Relaxed surfaces of MnGa3Nb11WO36 (P1)

Miller indices refer to the conventional cell with roughly a = 8.6 Å, b = 9.8 Å, c = 7.4 Å, alpha = 90.0°, beta = 85.5°, gamma = 90.0°. A slab's termination, or an adsorbate's site, needn't be the most stable one. Unless it was free, the lattice is the bulk crystal's, which may come from another functional.

A (001) slab (6 Ga, 2 Mn, 22 Nb, 72 O and 2 W atoms, net moment 10 μB), relaxed in r2SCAN with the first 44 atoms held:
104
Lattice="8.4834 0 0 0.0543 9.8219 0 0 0 29.7564" pbc="T T F"
O 4.22 1.942 12.403
O 7.076 6.229 12.36
O 4.243 6.883 12.382
O 7.047 1.287 12.482
O 1.254 6.55 12.54
O 1.22 1.643 12.632
Nb 5.363 5.274 12.673
Nb 5.306 0.313 12.766
Nb 2.807 2.913 13.025
Nb 2.786 7.75 13.09
Nb 7.89 2.772 13.26
Nb 7.949 7.65 13.263
O 0.959 4.191 13.429
O 0.957 8.973 13.358
O 6.435 3.848 13.538
O 3.697 4.49 13.453
O 3.65 9.355 13.511
O 6.469 8.678 13.566
Mn 1.295 0.627 14.843
O 5.49 1.16 14.761
O 2.687 2.234 14.834
Ga 1.283 5.469 14.841
O 5.537 6.099 14.771
O 2.635 6.843 14.812
O 8.404 6.81 14.937
O 8.326 2.176 14.995
O 4.507 4.001 16.148
O 4.468 8.842 16.138
O 1.484 8.863 16.138
O 7.365 9.352 16.124
O 1.427 4.16 16.167
O 7.2 4.468 16.19
Nb 5.66 0.537 16.425
W 5.687 5.511 16.413
Nb 3.074 2.984 16.719
Nb 3.056 7.886 16.816
Nb 8.286 2.998 16.95
Nb 8.333 7.949 16.96
O 4.095 6.351 17.149
O 6.764 6.914 17.129
O 4.014 1.488 17.175
O 6.788 2.007 17.221
O 1.273 1.684 17.341
O 1.31 6.591 17.357
O 5.048 0.936 7.186
O 5.094 5.772 7.256
O 0.866 3.198 8.481
O 0.91 8.184 8.542
O 3.762 8.608 8.569
O 6.703 8.843 8.627
Nb 5.083 0.255 8.736
O 3.815 3.764 8.67
O 6.597 3.975 8.722
W 5.148 5.177 8.834
Nb 2.461 2.757 9.443
O 3.453 1.239 9.53
Nb 2.498 7.662 9.471
O 6.459 1.491 9.584
Nb 7.791 2.717 9.582
O 3.604 6.152 9.575
O 6.403 6.417 9.586
Nb 7.801 7.685 9.552
O 0.775 6.214 9.983
O 0.74 1.357 10.097
O 2.281 3.729 11.123
O 5.181 4.581 11.07
O 2.334 8.641 11.126
O 5.212 9.498 11.144
O 8.065 8.584 11.225
O 8.042 3.665 11.259
Ga 0.868 5.077 11.426
Ga 0.869 0.147 11.492
O 5.775 4.666 18.398
O 2.873 3.881 18.501
O 5.825 9.499 18.467
O 0.15 3.928 18.648
Ga 1.545 5.21 18.581
O 2.896 8.824 18.556
Ga 1.507 0.396 18.716
O 0.184 8.869 18.658
O 7.454 6.553 19.764
O 7.453 1.559 19.881
O 4.757 1.967 19.852
O 1.784 6.529 19.919
O 4.789 6.933 19.857
Nb 5.897 0.437 20.042
O 1.739 1.72 20.025
Nb 5.936 5.35 20.007
Nb 3.387 3.007 20.616
Nb 3.409 7.957 20.569
Nb 8.436 7.871 20.705
Nb 8.453 2.903 20.79
O 4.4 4.547 20.972
O 1.601 8.982 20.955
O 1.615 4.114 21.133
O 7.121 4.176 21.09
O 4.404 9.432 21.071
O 7.102 9.038 21.177
Ga 1.78 5.824 21.699
Mn 1.826 0.816 22.042
O 3.167 6.949 22.124
O 3.276 2.16 22.198
O 0.288 6.799 22.187
O 0.208 1.994 22.318
